Relaxed structures from a DFT study of Sb on Ti's site at the I2 stacking fault on (0001) in Ti (P63/mmc)

They can include metastable forms and reference structures, such as a clean host or a free molecule. Learned potentials proposed many of the starting structures, and made any amorphous part.

A guest at one site (SbTi119), relaxed in r2SCAN:
120
Lattice="8.8077 -5.0851 0 0 10.1703 0 -1.468 -0.8475 23.2781" pbc="T T T"
Ti 5.878 -3.394 2.268
Ti 1.472 -0.851 2.274
Ti 7.329 -0.852 2.274
Ti 4.405 -0.837 2.275
Ti -0.001 1.7 2.274
Ti 2.929 1.691 2.267
Ti 5.88 1.688 2.274
Ti 1.477 4.234 2.275
Ti 4.402 4.248 2.274
Ti 7.335 4.235 2.275
Ti 0 6.788 2.268
Ti 2.927 6.773 2.274
Ti 4.389 -2.535 4.574
Ti 7.334 -2.542 4.593
Ti -0.001 0 4.596
Ti 2.938 0.005 4.594
Ti 5.872 0 4.603
Ti 1.473 2.542 4.594
Ti 7.342 2.538 4.593
Ti 4.418 2.551 4.573
Ti -0.001 5.068 4.574
Ti 2.935 5.085 4.603
Ti 5.868 5.089 4.593
Ti 1.465 7.623 4.593
Ti 5.814 -3.358 6.884
Ti 7.347 -0.862 6.919
Ti 1.457 -0.843 6.889
Ti 4.387 -0.849 6.919
Ti -0.001 1.683 6.889
Ti 2.994 1.728 6.884
Ti 5.879 1.709 6.919
Ti 1.458 4.224 6.919
Ti 4.419 4.237 6.919
Ti 7.348 4.242 6.89
Ti -0.001 6.713 6.884
Ti 2.927 6.794 6.919
Ti 4.401 -2.541 9.275
Ti 7.322 -2.533 9.251
Sb 0 0 9.292
Ti 2.951 0.009 9.251
Ti 5.871 0 9.255
Ti 4.407 2.544 9.275
Ti 7.34 2.524 9.251
Ti 1.483 2.551 9.251
Ti 0 5.082 9.275
Ti 2.935 5.085 9.255
Ti 5.856 5.094 9.251
Ti 1.468 7.608 9.251
Ti 5.902 -1.7 11.61
Ti 4.385 0.826 11.609
Ti 7.331 0.876 11.61
Ti 2.908 3.385 11.609
Ti 4.424 5.911 11.61
Ti 1.479 5.961 11.61
Ti 7.322 -4.226 11.653
Ti 2.996 -1.727 11.667
Ti 1.489 0.859 11.652
Ti 5.815 3.357 11.668
Ti 0.002 3.458 11.667
Ti 0.001 8.454 11.653
Ti 5.875 -3.391 13.944
Ti 1.468 -0.846 13.94
Ti 0.001 1.695 13.94
Ti 2.935 1.695 13.945
Ti 7.341 4.238 13.941
Ti 0.001 6.783 13.944
Ti 4.412 -0.847 13.965
Ti 7.337 -0.841 13.967
Ti 5.869 1.688 13.966
Ti 1.473 4.244 13.965
Ti 4.396 4.239 13.966
Ti 2.94 6.774 13.967
Ti 7.341 -4.237 16.283
Ti 2.933 -1.691 16.296
Ti 5.869 -1.696 16.286
Ti 1.467 0.847 16.283
Ti 4.406 0.849 16.286
Ti 7.342 0.848 16.286
Ti 0.002 3.385 16.296
Ti 2.938 3.391 16.286
Ti 5.875 3.392 16.296
Ti 1.466 5.931 16.286
Ti 4.406 5.934 16.286
Ti 0.002 8.476 16.283
Ti 5.873 -3.39 18.595
Ti 1.467 -0.846 18.601
Ti 4.404 -0.848 18.599
Ti 7.34 -0.849 18.596
Ti 0.001 1.694 18.601
Ti 2.935 1.694 18.593
Ti 5.872 1.695 18.599
Ti 1.468 4.238 18.599
Ti 4.404 4.238 18.599
Ti 7.34 4.238 18.597
Ti 0 6.781 18.595
Ti 2.935 6.781 18.596
Ti 7.339 -4.241 20.917
Ti 2.937 -1.699 20.92
Ti 5.874 -1.693 20.918
Ti 1.471 0.849 20.917
Ti 4.401 0.849 20.917
Ti 7.34 0.844 20.916
Ti -0.003 3.393 20.92
Ti 2.935 3.387 20.917
Ti 5.874 3.391 20.921
Ti 1.471 5.934 20.918
Ti 4.401 5.934 20.916
Ti -0.003 8.476 20.917
Ti 5.871 -3.39 23.229
Ti 1.468 -0.848 23.231
Ti 4.404 -0.848 23.232
Ti 7.339 -0.848 23.237
Ti 0 1.695 23.231
Ti 2.937 1.696 23.236
Ti 5.872 1.694 23.23
Ti 1.468 4.238 23.232
Ti 4.403 4.238 23.23
Ti 7.34 4.238 23.235
Ti -0.001 6.78 23.229
Ti 2.935 6.78 23.237

A guest at one site (SbTi119), relaxed in r2SCAN:
120
Lattice="8.8077 -5.0851 0 0 10.1703 0 -1.468 -0.8475 23.2781" pbc="T T T"
Ti 5.872 -3.39 2.278
Ti 7.353 -0.855 2.268
Ti 1.468 -0.843 2.273
Ti 4.404 -0.843 2.272
Ti 0.004 1.692 2.273
Ti 2.935 1.695 2.286
Ti 5.869 1.692 2.272
Ti 1.472 4.235 2.272
Ti 4.4 4.236 2.272
Ti 7.325 4.229 2.267
Ti 0 6.781 2.278
Ti 2.936 6.796 2.268
Ti 7.357 -2.557 4.582
Ti 4.407 -2.521 4.581
Ti -0.055 -0.032 4.567
Ti 2.935 0.003 4.567
Ti 5.924 -0.031 4.568
Ti 1.47 2.54 4.567
Ti 4.4 2.54 4.566
Ti 7.321 2.528 4.582
Ti 0.021 5.077 4.581
Ti 2.935 5.146 4.568
Ti 5.85 5.077 4.582
Ti 1.464 7.65 4.582
Ti 5.871 -3.39 6.918
Ti 1.417 -0.85 6.916
Ti 4.453 -0.851 6.915
Ti 7.385 -0.875 6.93
Ti -0.028 1.652 6.916
Ti 5.898 1.653 6.915
Ti 7.292 4.21 6.929
Ti 1.489 4.282 6.915
Ti 4.38 4.281 6.915
Ti 0 6.78 6.918
Ti 2.935 6.833 6.93
Sb 2.935 1.694 6.953
Ti 7.356 -2.568 9.277
Ti 4.417 -2.515 9.277
Ti -0.066 -0.038 9.297
Ti 2.935 -0.02 9.3
Ti 5.935 -0.038 9.297
Ti 7.322 2.516 9.276
Ti 1.45 2.552 9.3
Ti 4.421 2.552 9.299
Ti 0.03 5.083 9.277
Ti 5.84 5.083 9.276
Ti 2.935 5.159 9.297
Ti 1.453 7.654 9.277
Ti 7.336 -4.237 11.633
Ti 2.937 -1.691 11.605
Ti 5.875 -1.698 11.633
Ti 1.467 0.847 11.596
Ti 4.405 0.848 11.594
Ti 7.344 0.848 11.633
Ti 0.004 3.389 11.605
Ti 2.936 3.391 11.594
Ti 5.87 3.389 11.604
Ti 1.467 5.937 11.633
Ti 4.407 5.936 11.633
Ti -0.001 8.471 11.633
Ti 2.937 1.695 13.943
Ti 5.872 -3.39 13.968
Ti 1.47 -0.845 13.955
Ti 4.404 -0.845 13.955
Ti 7.345 -0.85 13.962
Ti 0.003 1.695 13.955
Ti 5.87 1.695 13.955
Ti 1.47 4.236 13.955
Ti 4.403 4.236 13.955
Ti 7.336 4.236 13.961
Ti 0 6.781 13.968
Ti 2.937 6.786 13.962
Ti 7.342 -4.237 16.286
Ti 2.937 -1.694 16.282
Ti 5.872 -1.693 16.286
Ti 1.47 0.849 16.279
Ti 4.404 0.849 16.279
Ti 7.338 0.848 16.286
Ti 0.001 3.39 16.282
Ti 2.937 3.389 16.279
Ti 5.873 3.391 16.281
Ti 1.469 5.932 16.286
Ti 4.403 5.931 16.286
Ti 0.001 8.477 16.286
Ti 5.872 -3.39 18.596
Ti 1.469 -0.847 18.594
Ti 4.404 -0.846 18.593
Ti 7.341 -0.848 18.595
Ti 0.001 1.695 18.594
Ti 2.936 1.695 18.593
Ti 5.871 1.695 18.594
Ti 1.469 4.237 18.593
Ti 4.404 4.237 18.594
Ti 7.339 4.237 18.595
Ti 0 6.78 18.596
Ti 2.936 6.781 18.595
Ti 7.341 -4.237 20.915
Ti 2.936 -1.695 20.914
Ti 5.871 -1.695 20.915
Ti 1.468 0.848 20.911
Ti 4.404 0.848 20.914
Ti 7.34 0.848 20.915
Ti 0 3.39 20.914
Ti 2.937 3.39 20.914
Ti 5.873 3.39 20.915
Ti 1.468 5.932 20.915
Ti 4.404 5.932 20.915
Ti 0.001 8.476 20.915
Ti 5.871 -3.393 23.228
Ti 1.468 -0.846 23.229
Ti 4.403 -0.847 23.226
Ti 7.341 -0.845 23.227
Ti 0.001 1.695 23.229
Ti 2.935 1.695 23.23
Ti 5.873 1.692 23.227
Ti 1.468 4.236 23.226
Ti 4.402 4.24 23.227
Ti 7.341 4.238 23.227
Ti -0.003 6.781 23.228
Ti 2.939 6.78 23.227

A guest at one site (SbTi119), relaxed in r2SCAN:
120
Lattice="8.8077 -5.0851 0 0 10.1703 0 -1.468 -0.8475 23.2781" pbc="T T T"
Ti 1.467 -0.848 2.237
Ti 0 1.695 2.237
Ti 7.339 4.237 2.238
Ti 5.821 -3.361 2.252
Ti 7.336 -0.875 2.272
Ti 4.381 -0.831 2.273
Ti 2.987 1.724 2.252
Ti 5.898 1.706 2.272
Ti 1.471 4.21 2.273
Ti 4.426 4.255 2.272
Ti 0 6.722 2.252
Ti 2.91 6.791 2.272
Ti 7.302 -2.552 4.593
Ti 4.37 -2.524 4.594
Sb 0 0 4.601
Ti 2.946 0.037 4.593
Ti 5.871 -0.001 4.592
Ti 1.504 2.533 4.593
Ti 7.366 2.515 4.593
Ti 4.437 2.562 4.594
Ti -0.001 5.047 4.594
Ti 2.935 5.085 4.592
Ti 5.861 5.122 4.593
Ti 1.441 7.599 4.593
Ti 7.337 -0.877 6.934
Ti 4.378 -0.833 6.934
Ti 5.897 1.708 6.934
Ti 1.467 4.208 6.934
Ti 4.427 4.253 6.934
Ti 2.909 6.793 6.934
Ti 5.819 -3.361 6.957
Ti 1.468 -0.849 6.962
Ti -0.001 1.696 6.962
Ti 2.988 1.725 6.957
Ti 7.337 4.236 6.962
Ti -0.001 6.719 6.957
Ti 4.392 -2.537 9.273
Ti 7.342 -2.548 9.274
Ti -0.001 0 9.266
Ti 2.93 0.001 9.273
Ti 5.87 -0.001 9.254
Ti 1.466 2.537 9.273
Ti 4.415 2.549 9.273
Ti 7.342 2.545 9.274
Ti -0.001 5.072 9.273
Ti 2.934 5.084 9.254
Ti 5.875 5.086 9.274
Ti 1.465 7.632 9.274
Ti 7.339 -4.237 11.624
Ti 2.933 -1.691 11.626
Ti 5.868 -1.691 11.614
Ti 1.469 0.848 11.624
Ti 7.339 0.84 11.614
Ti 4.411 0.851 11.614
Ti 0.002 3.386 11.626
Ti 2.943 3.395 11.614
Ti 5.877 3.393 11.628
Ti 1.47 5.927 11.614
Ti 4.397 5.936 11.614
Ti 0 8.474 11.624
Ti 2.938 1.696 13.95
Ti 5.87 -3.389 13.95
Ti 1.469 -0.847 13.957
Ti 4.406 -0.846 13.952
Ti 7.339 -0.847 13.952
Ti 0.001 1.696 13.957
Ti 5.873 1.694 13.952
Ti 1.47 4.239 13.952
Ti 4.404 4.239 13.952
Ti 7.342 4.239 13.957
Ti 0.001 6.778 13.95
Ti 2.936 6.78 13.952
Ti 7.34 -4.236 16.282
Ti 2.938 -1.695 16.282
Ti 5.873 -1.695 16.279
Ti 1.469 0.848 16.282
Ti 4.404 0.848 16.279
Ti 7.34 0.849 16.279
Ti 0.001 3.392 16.282
Ti 2.936 3.39 16.279
Ti 5.872 3.39 16.283
Ti 1.469 5.934 16.279
Ti 4.405 5.932 16.279
Ti 0.001 8.475 16.282
Ti 5.871 -3.389 18.591
Ti 1.469 -0.847 18.592
Ti 4.404 -0.847 18.59
Ti 7.34 -0.848 18.591
Ti 0.001 1.696 18.592
Ti 2.937 1.695 18.591
Ti 5.871 1.694 18.592
Ti 1.469 4.238 18.59
Ti 4.403 4.237 18.592
Ti 7.34 4.238 18.589
Ti 0 6.779 18.591
Ti 2.936 6.78 18.591
Ti 7.34 -4.237 20.91
Ti 2.939 -1.693 20.911
Ti 5.869 -1.693 20.911
Ti 1.468 0.848 20.909
Ti 4.404 0.844 20.911
Ti 7.34 0.849 20.908
Ti 0.003 3.392 20.911
Ti 2.933 3.392 20.911
Ti 5.871 3.39 20.911
Ti 1.468 5.929 20.911
Ti 4.405 5.932 20.908
Ti 0.001 8.475 20.91
Ti 5.87 -3.394 23.226
Ti 7.34 -0.866 23.226
Ti 1.466 -0.844 23.227
Ti 4.403 -0.848 23.237
Ti 0.003 1.692 23.227
Ti 2.952 1.704 23.226
Ti 5.876 1.694 23.227
Ti 1.468 4.237 23.237
Ti 4.405 4.242 23.227
Ti 7.34 4.238 23.236
Ti -0.004 6.78 23.226
Ti 2.92 6.789 23.226

A guest at one site (SbTi119), relaxed in r2SCAN:
120
Lattice="8.8077 -5.0851 0 0 10.1703 0 -1.468 -0.8475 23.2781" pbc="T T T"
Ti 5.872 -3.39 2.28
Ti 7.37 -0.866 2.279
Ti 1.432 -0.838 2.28
Ti 4.438 -0.839 2.279
Ti -0.01 1.659 2.28
Sb 2.935 1.695 2.277
Ti 5.88 1.659 2.279
Ti 7.307 4.219 2.278
Ti 1.492 4.263 2.279
Ti 4.377 4.262 2.279
Ti 0 6.78 2.28
Ti 2.936 6.816 2.279
Ti 7.361 -2.558 4.601
Ti 4.405 -2.517 4.601
Ti -0.052 -0.03 4.624
Ti 2.935 -0.001 4.635
Ti 5.921 -0.03 4.624
Ti 1.467 2.542 4.635
Ti 4.405 2.543 4.635
Ti 7.317 2.526 4.601
Ti 0.023 5.073 4.601
Ti 2.934 5.143 4.624
Ti 5.846 5.073 4.601
Ti 1.466 7.654 4.601
Ti 5.872 -3.39 6.922
Ti 7.353 -0.856 6.935
Ti 1.464 -0.844 6.933
Ti 4.404 -0.845 6.934
Ti 0.001 1.69 6.933
Ti 2.936 1.695 6.921
Ti 5.87 1.69 6.933
Ti 1.47 4.236 6.934
Ti 4.399 4.238 6.933
Ti 7.323 4.228 6.934
Ti 0 6.78 6.922
Ti 2.935 6.796 6.935
Ti 4.407 -2.549 9.269
Ti 7.335 -2.542 9.269
Ti 0 0 9.276
Ti 2.935 0.002 9.272
Ti 5.869 0 9.276
Ti 1.469 2.541 9.272
Ti 4.404 2.543 9.272
Ti 7.346 2.541 9.269
Ti -0.004 5.091 9.269
Ti 2.934 5.083 9.276
Ti 5.874 5.091 9.269
Ti 1.466 7.623 9.269
Ti 7.34 -4.236 11.615
Ti 2.938 -1.694 11.614
Ti 5.873 -1.696 11.615
Ti 1.467 0.847 11.617
Ti 4.404 0.849 11.617
Ti 7.339 0.847 11.615
Ti 0.002 3.391 11.614
Ti 2.937 3.389 11.617
Ti 5.875 3.392 11.615
Ti 1.468 5.934 11.615
Ti 4.403 5.932 11.615
Ti 0.002 8.474 11.615
Ti 4.405 -0.847 13.949
Ti 7.341 -0.847 13.949
Ti 5.873 1.697 13.95
Ti 1.469 4.239 13.949
Ti 4.407 4.238 13.95
Ti 7.343 4.24 13.949
Ti 2.937 6.781 13.949
Ti 5.872 -3.39 13.95
Ti 1.47 -0.849 13.95
Ti 0 1.698 13.95
Ti 2.937 1.695 13.953
Ti 0 6.78 13.95
Ti 7.34 -4.236 16.278
Ti 2.938 -1.695 16.277
Ti 5.873 -1.695 16.278
Ti 1.467 0.847 16.275
Ti 4.406 0.848 16.278
Ti 7.34 0.848 16.277
Ti 0.001 3.391 16.277
Ti 2.938 3.391 16.278
Ti 5.874 3.391 16.277
Ti 1.469 5.934 16.278
Ti 4.405 5.933 16.277
Ti 0.001 8.475 16.278
Ti 5.869 -3.392 18.588
Ti 1.468 -0.848 18.587
Ti 4.404 -0.847 18.585
Ti 7.34 -0.844 18.588
Ti 0 1.696 18.587
Ti 2.936 1.695 18.587
Ti 5.875 1.694 18.588
Ti 1.469 4.238 18.585
Ti 4.405 4.241 18.588
Ti 7.341 4.238 18.585
Ti -0.003 6.778 18.588
Ti 2.939 6.779 18.588
Ti 7.341 -4.242 20.91
Ti 2.939 -1.692 20.909
Ti 5.888 -1.704 20.909
Ti 1.467 0.847 20.918
Ti 4.403 0.844 20.909
Ti 7.34 0.848 20.922
Ti 0.004 3.391 20.909
Ti 2.932 3.391 20.909
Ti 5.856 3.381 20.909
Ti 4.404 5.933 20.922
Ti 1.468 5.951 20.909
Ti -0.003 8.479 20.91
Ti 2.939 -3.361 23.228
Ti 5.895 -3.408 23.228
Ti 4.453 -0.877 23.205
Ti 1.467 -0.848 23.193
Ti -0.001 1.695 23.193
Ti 2.936 1.695 23.193
Ti 5.848 1.677 23.228
Ti -1.441 4.226 23.228
Ti 4.376 4.226 23.228
Ti 7.289 4.208 23.205
Ti 1.467 4.295 23.205
Ti -0.004 6.809 23.228

A guest at one site (SbTi119), relaxed in r2SCAN:
120
Lattice="8.8077 -5.0851 0 0 10.1703 0 -1.468 -0.8475 23.2781" pbc="T T T"
Ti 5.821 -3.361 2.309
Ti 7.336 -0.875 2.286
Ti 1.469 -0.848 2.321
Ti 4.38 -0.832 2.285
Ti 0 1.696 2.321
Ti 2.987 1.724 2.31
Ti 5.898 1.706 2.285
Ti 1.47 4.209 2.285
Ti 7.338 4.236 2.321
Ti 4.426 4.255 2.285
Ti 0 6.722 2.309
Ti 2.91 6.791 2.286
Ti 4.386 -2.533 4.603
Ti 7.335 -2.546 4.602
Ti 0 0 4.592
Ti 2.935 0.004 4.601
Ti 5.87 -0.001 4.59
Ti 1.471 2.54 4.601
Ti 7.343 2.539 4.601
Ti 4.421 2.552 4.603
Ti -0.001 5.065 4.603
Ti 2.935 5.084 4.59
Ti 5.87 5.09 4.601
Ti 1.463 7.625 4.602
Ti 5.871 -3.391 6.936
Ti 1.468 -0.849 6.932
Ti 4.407 -0.846 6.933
Ti 7.335 -0.846 6.933
Ti -0.001 1.696 6.932
Ti 2.934 1.694 6.935
Ti 5.87 1.69 6.933
Ti 1.471 4.239 6.933
Ti 4.399 4.239 6.933
Ti 7.338 4.236 6.931
Ti -0.001 6.78 6.936
Ti 2.935 6.775 6.933
Ti 4.405 -2.544 9.266
Ti 7.339 -2.543 9.266
Ti 0 0 9.268
Ti 2.936 -0.001 9.265
Ti 5.872 0 9.268
Ti 1.467 2.543 9.265
Ti 4.4 2.54 9.266
Ti 7.338 2.542 9.265
Ti 0 5.087 9.266
Ti 2.936 5.086 9.268
Ti 5.87 5.084 9.265
Ti 1.467 7.628 9.266
Ti 7.341 -4.238 11.611
Ti 2.937 -1.696 11.612
Ti 5.873 -1.694 11.612
Ti 1.469 0.848 11.61
Ti 4.404 0.848 11.612
Ti 7.342 0.849 11.612
Ti -0.001 3.391 11.612
Ti 2.937 3.39 11.612
Ti 5.872 3.39 11.613
Ti 1.47 5.933 11.612
Ti 4.406 5.934 11.612
Ti 0 8.477 11.611
Ti 5.874 -3.389 13.946
Ti 1.469 -0.846 13.946
Ti 4.404 -0.847 13.946
Ti 7.341 -0.847 13.947
Ti 0.002 1.695 13.946
Ti 2.938 1.696 13.947
Ti 5.872 1.694 13.946
Ti 1.468 4.238 13.946
Ti 4.403 4.238 13.946
Ti 7.34 4.238 13.942
Ti 0.002 6.781 13.946
Ti 2.937 6.78 13.947
Ti 7.341 -4.237 16.273
Ti 2.939 -1.693 16.275
Ti 5.869 -1.693 16.274
Ti 1.469 0.848 16.271
Ti 4.406 0.844 16.274
Ti 7.341 0.849 16.271
Ti 0.003 3.391 16.275
Ti 2.934 3.394 16.274
Ti 5.871 3.39 16.274
Ti 1.468 5.929 16.274
Ti 4.406 5.933 16.271
Ti 0.001 8.476 16.273
Ti 5.871 -3.393 18.586
Ti 7.34 -0.865 18.585
Ti 1.466 -0.843 18.587
Ti 4.403 -0.848 18.598
Ti 0.003 1.691 18.587
Ti 2.952 1.705 18.585
Ti 5.876 1.694 18.587
Ti 1.467 4.237 18.598
Ti 4.405 4.242 18.587
Ti 7.34 4.238 18.595
Ti -0.003 6.781 18.586
Ti 2.921 6.789 18.585
Ti 7.34 -4.239 20.877
Ti 2.912 -1.679 20.911
Ti 5.869 -1.723 20.91
Ti 7.341 0.79 20.889
Ti 1.519 0.877 20.889
Ti 4.43 0.859 20.911
Ti 0.002 3.361 20.911
Ti 2.959 3.407 20.911
Ti 5.872 3.39 20.877
Ti 1.442 5.944 20.91
Ti 4.355 5.962 20.889
Ti -0.001 8.476 20.877
Ti 5.837 -3.4 23.235
Ti 7.339 -0.883 23.234
Ti 1.476 -0.811 23.235
Ti 4.403 -0.848 23.234
Ti 0.035 1.684 23.235
Ti 2.968 1.713 23.234
Ti 5.899 1.67 23.235
Ti 1.467 4.237 23.234
Sb 7.34 4.238 23.239
Ti 4.396 4.274 23.235
Ti -0.026 6.755 23.235
Ti 2.905 6.797 23.234
